Relaxed structures from a DFT study of Ta(NMe2)5 adsorbed on hydroxylated bixbyite Y2O3(111), with 3.1 bridging OH per nm²

They can include metastable forms and reference structures, such as a clean host or a free molecule. Learned potentials proposed many of the starting structures, and made any amorphous part.

A slab (C10H42N5O78TaY48), relaxed in r2SCAN+rVV10 with the first 49 atoms held:
184
Lattice="14.9658 0 0 -7.4829 12.9608 0 0 0 35" pbc="T T F"
H -1.825 3.313 5.002
H 5.525 9.718 5.001
H -3.696 12.884 5
H 0.259 6.599 5.153
H -1.896 9.438 5.152
H 1.629 9.884 5.155
O -1.912 3.443 5.949
O 5.454 9.578 5.948
O -3.539 12.895 5.947
O 0.044 6.606 6.089
O -1.782 9.615 6.089
O 1.737 9.692 6.09
O 3.625 6.319 6.573
O -3.821 6.657 6.573
O 0.195 12.936 6.573
O 10.947 0.073 6.771
O 9.253 3.142 6.771
O 2.075 3.438 6.77
O 5.58 3.372 6.772
O 7.615 6.438 6.772
O 9.425 9.44 6.77
Y -1.958 5.545 7.085
Y 3.656 8.487 7.086
Y -1.699 11.879 7.085
Y 3.739 2.058 7.239
Y 7.326 2.067 7.162
Y 11.31 2.204 7.24
Y 9.509 5.306 7.162
Y 5.612 5.577 7.162
Y 7.397 8.688 7.24
Y 1.765 5.472 7.426
Y -0.001 8.637 7.362
Y -3.624 8.691 7.426
Y 1.857 11.748 7.427
Y 0.221 2.395 7.503
Y -5.519 11.567 7.505
Y 5.295 11.95 7.504
O 1.839 0.818 7.775
O 13.335 1.179 7.775
O 7.274 10.954 7.776
O 5.481 0.798 8.087
O 11.531 4.343 8.086
O -0.264 4.528 8.118
O 5.435 7.81 8.087
O 3.69 10.464 8.118
O -3.429 10.92 8.118
O -1.657 7.545 8.301
O 1.773 7.75 8.301
O -0.12 10.617 8.302
O 7.564 2.319 9.303
O 5.692 5.24 9.307
O 9.165 5.396 9.303
O 11.03 1.928 9.469
O 3.638 2.437 9.48
O 7.775 8.58 9.476
O 2.038 5.156 9.645
O 2.001 12.152 9.636
O 0.229 2.151 9.734
O -4.043 8.613 9.651
O -5.728 11.672 9.743
O 5.508 12.083 9.733
Y 2.099 0.94 10.111
Y 13.095 1.346 10.107
Y 7.252 10.661 10.103
Y 5.615 1.334 10.191
Y 10.988 4.188 10.181
Y 5.826 7.421 10.186
Y -0.002 4.329 10.325
Y 3.735 10.807 10.323
Y 7.475 4.315 10.353
Y -3.721 10.778 10.352
Y 9.133 1.221 10.468
Y 3.966 4.436 10.488
Y 1.87 7.29 10.532
Y 9.337 7.294 10.483
Y -2.119 7.7 10.547
Y 0.233 10.941 10.53
O -0.242 6.498 10.921
O 1.984 9.516 10.903
O -1.723 9.91 10.913
O 4.016 0.008 11.016
O 12.929 3.473 11.003
O 5.486 9.46 11.008
O 7.205 0.071 11.167
O 11.296 6.178 11.178
O 3.939 6.696 11.188
O 5.779 3.224 11.392
O 9.268 3.397 11.381
O 7.379 6.332 11.38
O 13.183 0.873 12.344
O 1.639 1.107 12.348
O 7.618 10.973 12.34
O 0.268 4.137 12.535
O 3.769 11.133 12.539
O 9.558 0.85 12.56
O 3.428 4.277 12.587
O 9.474 7.842 12.587
O -3.997 10.61 12.616
O 1.638 7.456 12.832
O -1.945 7.817 12.849
O 0.249 10.677 12.851
Y 2.19 9.637 13.134
Y -1.754 3.153 13.205
Y -0.228 6.26 13.154
Y 5.613 9.855 13.213
Y -1.869 10.041 13.222
Y -3.877 12.898 13.217
Y 14.959 0 13.284
Y 3.639 6.418 13.422
Y -3.765 6.544 13.397
Y 0.12 12.944 13.407
Y 9.356 3.055 13.53
Y 5.441 3.317 13.544
Y 7.61 6.561 13.524
Y 9.136 9.741 13.547
Y 11.321 0.16 13.575
Y 1.942 3.083 13.578
O -1.911 12.22 13.786
O 7.356 2.208 13.918
O -2.074 5.191 13.86
O 9.352 5.26 13.909
O 5.692 5.486 13.923
O 4.015 8.557 13.871
O 3.798 1.961 14.105
O 11.359 2.332 14.098
O 7.264 8.658 14.084
O -5.753 11.962 14.53
O -0.055 2.031 14.558
O 5.745 11.899 14.556
O 1.863 5.223 14.697
O 2.038 12.106 14.731
H 0.04 8.396 14.751
O -4.265 8.48 15.099
H -1.281 7.298 15.297
H -0.281 2.032 15.491
H 9.954 8.021 15.514
H 0.136 10.576 15.532
H 5.863 11.701 15.489
H -5.57 12.066 15.468
H 1.77 5.366 15.643
C -0.693 8.179 15.56
H -2.904 11.822 15.669
H 1.968 11.951 15.676
N -1.56 9.332 15.803
H 11.543 5.16 15.873
C -0.636 10.366 16.291
H 10.165 6.174 16.367
H -0.08 7.932 16.44
H -1.138 11.303 16.502
H -4.189 12.72 16.52
H 7.863 8.529 16.647
H 8.869 9.989 16.579
C -3.345 12.018 16.646
H -1.249 5.551 16.748
C 11.114 5.752 16.694
N -2.917 6.775 17.145
Ta -3.297 8.799 17.117
C 8.566 9.154 17.216
H -0.105 10.04 17.199
H -2.607 12.601 17.226
N -3.751 10.816 17.335
H 10.89 5.04 17.504
C -1.717 6.087 17.588
N 9.73 8.419 17.676
H -0.992 6.783 18.007
H 8.006 9.575 18.065
H 8.508 6.826 18.345
H -5.378 11.786 18.28
H -1.952 5.33 18.351
C -4.463 11.228 18.537
C 9.326 7.473 18.696
H -1.716 10.877 18.741
N -2.356 8.872 18.91
H 10.157 6.836 18.99
H -3.848 11.905 19.146
H -4.742 10.373 19.15
C -1.695 10.053 19.448
H -2.847 6.951 19.629
H 8.959 7.992 19.595
H -0.646 9.833 19.692
C -2.357 7.863 19.955
H -1.336 7.613 20.278
H -2.176 10.38 20.38
H -2.888 8.24 20.841

A slab (C10H42N5O78TaY48), relaxed in r2SCAN+rVV10 with the first 49 atoms held:
184
Lattice="14.9658 0 0 -7.4829 12.9608 0 0 0 35" pbc="T T F"
H -1.825 3.313 5.002
H 5.525 9.718 5.001
H -3.696 12.884 5
H 0.259 6.599 5.153
H -1.896 9.438 5.152
H 1.629 9.884 5.155
O -1.912 3.443 5.949
O 5.454 9.578 5.948
O -3.539 12.895 5.947
O 0.044 6.606 6.089
O -1.782 9.615 6.089
O 1.737 9.692 6.09
O 3.625 6.319 6.573
O -3.821 6.657 6.573
O 0.195 12.936 6.573
O 10.947 0.073 6.771
O 9.253 3.142 6.771
O 2.075 3.438 6.77
O 5.58 3.372 6.772
O 7.615 6.438 6.772
O 9.425 9.44 6.77
Y -1.958 5.545 7.085
Y 3.656 8.487 7.086
Y -1.699 11.879 7.085
Y 3.739 2.058 7.239
Y 7.326 2.067 7.162
Y 11.31 2.204 7.24
Y 9.509 5.306 7.162
Y 5.612 5.577 7.162
Y 7.397 8.688 7.24
Y 1.765 5.472 7.426
Y -0.001 8.637 7.362
Y -3.624 8.691 7.426
Y 1.857 11.748 7.427
Y 0.221 2.395 7.503
Y -5.519 11.567 7.505
Y 5.295 11.95 7.504
O 1.839 0.818 7.775
O 13.335 1.179 7.775
O 7.274 10.954 7.776
O 5.481 0.798 8.087
O 11.531 4.343 8.086
O -0.264 4.528 8.118
O 5.435 7.81 8.087
O 3.69 10.464 8.118
O -3.429 10.92 8.118
O -1.657 7.545 8.301
O 1.773 7.75 8.301
O -0.12 10.617 8.302
O 7.573 2.312 9.309
O 5.705 5.24 9.307
O 9.172 5.394 9.308
O 11.025 1.925 9.478
O 3.641 2.441 9.477
O 7.78 8.58 9.478
O 2.044 5.153 9.642
O -4.04 8.607 9.644
O 1.991 12.15 9.644
O 0.228 2.146 9.734
O -5.736 11.684 9.736
O 5.505 12.08 9.734
Y 2.101 0.945 10.113
Y 13.093 1.341 10.111
Y 7.253 10.663 10.111
Y 5.617 1.34 10.189
Y 10.99 4.187 10.187
Y 5.838 7.418 10.189
Y 0.004 4.321 10.324
Y -3.741 10.79 10.326
Y 3.733 10.8 10.325
Y 7.483 4.315 10.361
Y 9.129 1.213 10.49
Y 3.974 4.44 10.483
Y 1.877 7.292 10.533
Y 9.344 7.294 10.487
Y -2.105 7.683 10.535
Y 0.224 10.935 10.536
O -0.226 6.483 10.908
O 1.974 9.52 10.908
O -1.753 9.907 10.912
O 4.025 0.022 11.013
O 12.928 3.469 11.008
O 5.492 9.457 11.009
O 7.186 0.062 11.191
O 11.312 6.186 11.186
O 3.946 6.697 11.184
O 5.787 3.227 11.394
O 9.274 3.389 11.396
O 7.388 6.33 11.395
O 13.182 0.864 12.352
O 1.642 1.106 12.353
O 7.622 10.977 12.352
O 0.266 4.119 12.535
O -4.047 10.657 12.537
O 3.774 11.128 12.534
O 9.534 0.825 12.59
O 3.439 4.278 12.58
O 9.475 7.838 12.587
O 1.646 7.46 12.832
O -1.849 7.8 12.84
O 0.196 10.649 12.846
Y -0.204 6.244 13.148
Y 2.172 9.652 13.149
Y -1.765 3.155 13.212
Y 5.627 9.852 13.212
Y -1.97 10.01 13.154
Y -3.866 12.902 13.22
Y 7.483 12.957 13.287
Y 3.644 6.42 13.421
Y -3.742 6.574 13.418
Y 0.084 12.901 13.426
Y 9.353 3.048 13.547
Y 5.449 3.327 13.546
Y 7.64 6.57 13.546
Y 11.316 0.14 13.576
Y 1.952 3.088 13.574
Y 9.178 9.723 13.575
O 7.347 2.189 13.929
O -2.069 5.196 13.878
O 9.388 5.261 13.928
O 5.707 5.495 13.932
O 4.014 8.566 13.879
O -1.949 12.144 13.882
O 3.808 1.968 14.106
O 11.353 2.309 14.103
O 7.28 8.671 14.106
O -0.05 2.03 14.569
O 5.744 11.895 14.566
O -5.7 11.981 14.566
O 1.897 5.225 14.673
O -3.901 8.712 14.704
O 2.022 11.971 14.704
H -0.73 8.105 15.212
H 0.981 7.613 15.443
H 0.527 9.335 15.393
H -0.283 2.023 15.501
H 5.856 11.686 15.497
H -5.571 12.18 15.497
H 1.746 5.408 15.61
H 1.962 11.809 15.649
C 0.214 8.331 15.747
H -3.753 8.725 15.653
H -0.313 4.395 15.954
H 4.296 7.306 16.054
H 3.412 9.417 16.165
H -1.043 5.859 16.601
H 1.742 3.517 16.91
C -0.503 4.954 16.878
H 3.672 5.959 17.045
C 3.919 7.023 17.047
H -1.889 9.256 17.115
H -0.516 10.362 17.146
N 0.008 8.317 17.176
C 3.035 9.24 17.184
H 2.13 9.83 17.347
N 2.758 7.833 17.382
H -1.161 4.343 17.513
C -0.881 9.398 17.538
N 0.75 5.266 17.556
H 4.756 7.168 17.746
C 1.499 4.051 17.841
H 3.806 9.611 17.88
Ta 1.153 7.057 18.333
H 2.433 4.279 18.352
H 0.915 3.367 18.472
H -0.971 9.482 18.618
H -1.789 6.665 18.659
C -1.601 7.136 19.625
H 3.97 7.973 19.574
H -2.241 8.028 19.69
N 2.442 6.562 19.83
N -0.195 7.449 19.791
H 4.491 6.459 20.342
C 3.671 7.187 20.264
H -1.936 6.443 20.411
H 1.053 5.148 20.551
C 2.002 5.606 20.833
H 2.747 4.806 20.952
C 0.031 8.159 21.028
H -0.478 9.136 21.037
H 1.096 8.334 21.183
H 3.553 7.637 21.262
H 1.871 6.077 21.818
H -0.356 7.595 21.89

A slab (C10H42N5O78TaY48), relaxed in r2SCAN+rVV10 with the first 49 atoms held:
184
Lattice="14.9658 0 0 -7.4829 12.9608 0 0 0 35" pbc="T T F"
H -1.825 3.313 5.002
H 5.525 9.718 5.001
H -3.696 12.884 5
H 0.259 6.599 5.153
H -1.896 9.438 5.152
H 1.629 9.884 5.155
O -1.912 3.443 5.949
O 5.454 9.578 5.948
O -3.539 12.895 5.947
O 0.044 6.606 6.089
O -1.782 9.615 6.089
O 1.737 9.692 6.09
O 3.625 6.319 6.573
O -3.821 6.657 6.573
O 0.195 12.936 6.573
O 10.947 0.073 6.771
O 9.253 3.142 6.771
O 2.075 3.438 6.77
O 5.58 3.372 6.772
O 7.615 6.438 6.772
O 9.425 9.44 6.77
Y -1.958 5.545 7.085
Y 3.656 8.487 7.086
Y -1.699 11.879 7.085
Y 3.739 2.058 7.239
Y 7.326 2.067 7.162
Y 11.31 2.204 7.24
Y 9.509 5.306 7.162
Y 5.612 5.577 7.162
Y 7.397 8.688 7.24
Y 1.765 5.472 7.426
Y -0.001 8.637 7.362
Y -3.624 8.691 7.426
Y 1.857 11.748 7.427
Y 0.221 2.395 7.503
Y -5.519 11.567 7.505
Y 5.295 11.95 7.504
O 1.839 0.818 7.775
O 13.335 1.179 7.775
O 7.274 10.954 7.776
O 5.481 0.798 8.087
O 11.531 4.343 8.086
O -0.264 4.528 8.118
O 5.435 7.81 8.087
O 3.69 10.464 8.118
O -3.429 10.92 8.118
O -1.657 7.545 8.301
O 1.773 7.75 8.301
O -0.12 10.617 8.302
O 7.573 2.316 9.308
O 5.703 5.241 9.309
O 9.173 5.396 9.309
O 11.027 1.928 9.478
O 3.64 2.445 9.477
O 7.781 8.58 9.478
O 2.044 5.157 9.645
O -4.041 8.605 9.643
O 1.993 12.152 9.643
O 0.228 2.148 9.735
O -5.736 11.686 9.734
O 5.506 12.081 9.734
Y 2.102 0.946 10.111
Y 13.093 1.342 10.113
Y 7.253 10.663 10.11
Y 5.617 1.344 10.188
Y 10.993 4.189 10.189
Y 5.839 7.42 10.188
Y 0.005 4.322 10.328
Y -3.742 10.789 10.323
Y 3.733 10.798 10.324
Y 7.483 4.318 10.361
Y 9.131 1.217 10.488
Y 3.971 4.443 10.488
Y 1.876 7.297 10.54
Y 9.345 7.294 10.489
Y -2.105 7.683 10.535
Y 0.225 10.937 10.532
O -0.225 6.486 10.914
O 1.976 9.521 10.912
O -1.756 9.904 10.904
O 4.026 0.023 11.009
O 12.93 3.47 11.015
O 5.494 9.458 11.007
O 7.188 0.069 11.184
O 11.314 6.187 11.19
O 3.945 6.702 11.188
O 5.785 3.231 11.395
O 9.275 3.392 11.395
O 7.388 6.331 11.396
O 7.626 10.98 12.348
O 13.18 0.865 12.354
O 1.646 1.109 12.351
O 0.271 4.124 12.539
O -4.046 10.658 12.533
O 3.78 11.133 12.529
O 9.537 0.832 12.59
O 3.435 4.285 12.589
O 9.478 7.839 12.589
O -1.846 7.802 12.848
O 0.189 10.66 12.816
O 1.642 7.463 12.853
Y -1.969 10.011 13.144
Y -1.763 3.156 13.223
Y -0.209 6.247 13.154
Y 2.172 9.673 13.162
Y 5.628 9.854 13.211
Y -3.867 12.902 13.213
Y -7.482 12.958 13.283
Y 3.652 6.435 13.422
Y -3.74 6.577 13.425
Y 0.091 12.901 13.412
Y 9.357 3.051 13.546
Y 5.451 3.332 13.546
Y 7.643 6.572 13.547
Y 11.318 0.135 13.579
Y 1.953 3.084 13.577
Y 9.179 9.725 13.575
O 7.35 2.194 13.929
O -2.067 5.196 13.883
O 9.39 5.263 13.93
O 5.708 5.499 13.932
O 4.014 8.575 13.872
O -1.95 12.141 13.882
O 3.815 1.965 14.105
O 11.352 2.303 14.116
O 7.283 8.673 14.103
O -0.048 2.028 14.566
O 5.758 11.894 14.557
O -5.696 11.984 14.563
O 1.893 5.217 14.71
O -3.915 8.716 14.711
O 2.009 11.895 14.65
H 0.49 8.469 15.072
H -0.104 10.128 15.351
H -0.285 2.036 15.496
H 5.864 11.704 15.493
H -5.573 12.185 15.495
H -1.17 8.707 15.623
H 1.934 11.893 15.613
H 1.81 5.344 15.659
H -3.759 8.738 15.659
C -0.141 9.103 15.732
H 6.48 0.054 15.907
H 8.135 0.417 16.491
H 2.539 8.181 16.457
H 11.231 0.144 16.59
H -2.165 11.196 16.616
H 4.204 8.7 16.667
C 7.136 0.103 16.788
H 3.939 11.341 16.756
H 0.742 6.974 17.009
N 0.306 9.05 17.094
C 3.301 8.384 17.207
C 3.711 12.259 17.3
H 6.717 0.894 17.428
N -0.32 11.784 17.476
H -0.859 7.385 17.641
C 0.193 7.708 17.622
C -1.693 11.307 17.604
H 3.548 7.444 17.725
N 2.417 12.17 17.936
H 9.631 1.319 17.967
H 4.51 12.444 18.036
N 2.849 9.396 18.142
H -1.732 10.35 18.126
Ta 1.175 10.562 18.143
H -2.3 12.03 18.168
C 9.613 0.449 18.639
H 0.587 7.651 18.637
H 4.849 9.962 18.579
H 8.631 0.414 19.113
C 3.915 9.684 19.088
H 10.365 0.628 19.422
H 4.139 8.798 19.7
H 3.636 10.499 19.76
N 0.637 10.392 20.044
H -0.638 12.066 20.054
H 1.783 8.674 20.445
C -0.262 11.304 20.734
C 1.104 9.357 20.951
H -1.12 10.761 21.154
H 0.259 8.778 21.347
H 0.251 11.802 21.567
H 1.632 9.796 21.81

A slab (C10H42N5O78TaY48), relaxed in r2SCAN+rVV10 with the first 49 atoms held:
184
Lattice="14.9658 0 0 -7.4829 12.9608 0 0 0 35" pbc="T T F"
H -1.825 3.313 5.002
H 5.525 9.718 5.001
H -3.696 12.884 5
H 0.259 6.599 5.153
H -1.896 9.438 5.152
H 1.629 9.884 5.155
O -1.912 3.443 5.949
O 5.454 9.578 5.948
O -3.539 12.895 5.947
O 0.044 6.606 6.089
O -1.782 9.615 6.089
O 1.737 9.692 6.09
O 3.625 6.319 6.573
O -3.821 6.657 6.573
O 0.195 12.936 6.573
O 10.947 0.073 6.771
O 9.253 3.142 6.771
O 2.075 3.438 6.77
O 5.58 3.372 6.772
O 7.615 6.438 6.772
O 9.425 9.44 6.77
Y -1.958 5.545 7.085
Y 3.656 8.487 7.086
Y -1.699 11.879 7.085
Y 3.739 2.058 7.239
Y 7.326 2.067 7.162
Y 11.31 2.204 7.24
Y 9.509 5.306 7.162
Y 5.612 5.577 7.162
Y 7.397 8.688 7.24
Y 1.765 5.472 7.426
Y -0.001 8.637 7.362
Y -3.624 8.691 7.426
Y 1.857 11.748 7.427
Y 0.221 2.395 7.503
Y -5.519 11.567 7.505
Y 5.295 11.95 7.504
O 1.839 0.818 7.775
O 13.335 1.179 7.775
O 7.274 10.954 7.776
O 5.481 0.798 8.087
O 11.531 4.343 8.086
O -0.264 4.528 8.118
O 5.435 7.81 8.087
O 3.69 10.464 8.118
O -3.429 10.92 8.118
O -1.657 7.545 8.301
O 1.773 7.75 8.301
O -0.12 10.617 8.302
O 7.578 2.303 9.308
O 5.703 5.233 9.305
O 9.171 5.383 9.302
O 11.033 1.926 9.48
O 3.645 2.44 9.477
O 7.776 8.585 9.468
O -4.051 8.616 9.63
O 1.995 12.138 9.649
O 0.234 2.159 9.741
O 2.045 5.148 9.654
O -5.741 11.688 9.733
O 5.499 12.078 9.736
Y 2.103 0.948 10.107
Y 13.099 1.342 10.111
Y 7.249 10.664 10.109
Y 5.623 1.329 10.187
Y 11 4.19 10.191
Y 5.842 7.418 10.181
Y -3.75 10.793 10.321
Y 3.731 10.786 10.329
Y 0.011 4.335 10.352
Y 7.488 4.31 10.355
Y 9.138 1.209 10.489
Y 3.979 4.43 10.491
Y 9.334 7.293 10.462
Y -2.129 7.699 10.512
Y 0.233 10.925 10.536
Y 1.875 7.266 10.552
O -0.25 6.514 10.893
O 1.975 9.487 10.932
O -1.756 9.922 10.899
O 4.026 0.014 11.001
O 12.95 3.47 11.017
O 5.492 9.455 11.005
O 7.196 0.053 11.19
O 11.293 6.201 11.159
O 3.968 6.687 11.184
O 5.79 3.217 11.384
O 9.281 3.387 11.392
O 7.391 6.327 11.373
O 13.186 0.862 12.348
O 1.652 1.113 12.344
O 7.616 10.979 12.346
O -4.049 10.655 12.535
O 3.759 11.115 12.54
O 9.546 0.825 12.587
O 0.295 4.196 12.617
O 3.439 4.285 12.6
O 9.445 7.854 12.554
O -1.919 7.842 12.827
O 0.203 10.633 12.842
O 1.674 7.337 12.872
Y -1.968 10.039 13.135
Y -1.745 3.149 13.219
Y -0.336 6.337 13.156
Y 2.174 9.616 13.167
Y 5.629 9.864 13.207
Y -3.864 12.89 13.204
Y -7.479 12.957 13.286
Y 3.731 6.411 13.402
Y -3.804 6.591 13.402
Y 0.104 12.895 13.426
Y 9.372 3.047 13.544
Y 5.483 3.304 13.53
Y 7.646 6.578 13.524
Y 11.323 0.135 13.579
Y 1.976 3.049 13.588
Y 9.164 9.726 13.576
O -2.159 5.195 13.772
O 7.371 2.177 13.928
O 9.373 5.262 13.915
O 5.755 5.468 13.881
O 4.03 8.557 13.856
O -1.938 12.153 13.866
O 3.848 1.945 14.057
O 11.368 2.303 14.104
O 7.269 8.672 14.1
O -0.002 1.994 14.532
O 5.749 11.895 14.558
O -5.695 11.984 14.557
O -4.007 8.672 14.724
O 2.025 11.963 14.701
H 1.437 5.639 14.802
H 0.337 8.782 14.924
O 2.139 5.033 15.095
H 1.939 8.093 15.382
H -0.174 2.12 15.469
H -1.622 7.779 15.541
H 5.863 11.703 15.493
H -5.582 12.186 15.49
H 1.946 11.816 15.647
H -1.28 4.482 15.666
C 0.89 8.173 15.676
H -3.838 8.681 15.669
N 0.27 6.857 15.83
H 4.634 7.303 15.871
H 4.416 5.56 16.206
C -1.09 7.162 16.287
H 3.601 2.438 16.425
H -1.686 6.269 16.441
H 1.832 2.548 16.523
H -1.522 2.916 16.484
C -1.261 3.98 16.633
C 4.399 6.555 16.645
H 0.844 8.761 16.606
H 3.387 8.914 17.034
C 2.759 2.66 17.093
H -2.111 4.373 17.22
Ta 1.579 5.492 17.193
H -1.083 7.745 17.221
N -0.001 4.135 17.32
N 3.116 6.841 17.27
H 5.22 6.609 17.377
N 2.839 3.99 17.661
C 3.173 8.178 17.823
H 2.753 1.894 17.884
H 4.904 3.755 18.056
H -0.136 2.218 18.209
H 2.234 8.447 18.304
C -0.039 3.277 18.498
C 3.974 4.062 18.558
H 3.982 8.268 18.564
H -1.058 5.919 18.724
H 4.11 5.072 18.937
N 1.01 6.228 18.994
H 0.86 3.388 19.101
H -0.91 3.508 19.129
H 3.836 3.388 19.417
C -0.362 6.29 19.471
H -0.644 7.323 19.724
H 2.927 6.59 19.791
C 1.883 6.609 20.09
H -0.486 5.696 20.387
H 1.65 7.615 20.47
H 1.756 5.914 20.932
